Relaxed structures: YSb on Ga2AsSb(110)

The contact is strained to fit the semiconductor's face, in one or more orientations, and the learned potential PET-MAD chose the terminations. DFT then relaxed each cell, with the semiconductor's middle held.

A periodic cell with two interfaces (As14Ga26Sb24Y12), relaxed in r2SCAN:
76
Lattice="4.1757 5.9053 0 -4.1757 5.9053 0 2.0753 2.6376 40.883" pbc="T T T"
Ga 0 5.803 1.044
Sb -2.088 7.381 1.044
Sb 2.088 7.381 1.044
Ga 0 11.708 1.044
Ga 2.088 3.055 3.132
As 0 4.429 3.132
Ga 2.088 8.96 3.132
As 0 10.334 3.132
Ga 0 5.803 5.22
Sb -2.088 7.381 5.22
Sb 2.088 7.381 5.22
Ga 0 11.708 5.22
Ga 2.086 3.036 7.318
As -0.002 4.415 7.284
Ga 2.086 8.941 7.318
As -0.002 10.321 7.284
Ga -0.003 5.792 9.342
Ga -0.003 11.697 9.342
Sb -2.091 7.368 9.413
Sb 2.085 7.368 9.413
As -0.004 4.368 11.375
As -0.004 10.274 11.375
Ga 2.083 3.015 11.525
Ga 2.083 8.92 11.525
Ga -0.005 5.753 13.373
Ga -0.005 11.659 13.373
Sb -2.093 7.405 13.658
Sb 2.083 7.405 13.658
Sb -0.006 4.533 15.779
Sb -0.006 10.439 15.779
Y -0.006 7.499 16.051
Y 4.17 7.499 16.051
Y 2.081 4.623 18.138
Y 2.081 10.528 18.138
Sb -2.094 7.578 18.236
Sb 2.082 7.578 18.236
Sb -0.007 4.619 20.392
Sb -0.007 10.524 20.392
Y -0.006 7.57 20.505
Y 4.169 7.57 20.505
Y 2.081 4.616 22.67
Y 2.081 10.521 22.67
Sb -2.094 7.568 22.767
Sb 2.081 7.568 22.767
Sb -0.007 4.617 24.891
Sb -0.007 10.523 24.891
Y -0.006 7.574 25.114
Y 4.169 7.574 25.114
Y 2.081 4.623 27.075
As -2.095 7.514 27.127
As 2.081 7.514 27.127
Y 2.081 10.529 27.075
Sb -0.007 4.147 29.368
Sb -0.007 10.053 29.368
Ga -2.095 8.357 29.457
Ga 2.081 8.357 29.457
Ga -0.009 5.673 31.476
Ga 4.167 5.673 31.476
As 2.079 7.037 31.534
As 2.079 12.942 31.534
Ga -2.098 8.446 33.588
Ga 2.078 8.445 33.588
Sb -0.01 10.023 33.575
Sb 4.166 10.023 33.575
Ga -0.013 5.693 35.663
Ga 4.163 5.693 35.663
As 2.075 7.067 35.663
As 2.075 12.972 35.663
Ga -2.1 8.44 37.751
Ga 2.075 8.44 37.751
Sb -0.013 10.019 37.751
Sb 4.163 10.019 37.751
Ga -0.013 5.693 39.839
Ga 4.163 5.693 39.839
As 2.075 7.067 39.839
As 2.075 12.972 39.839
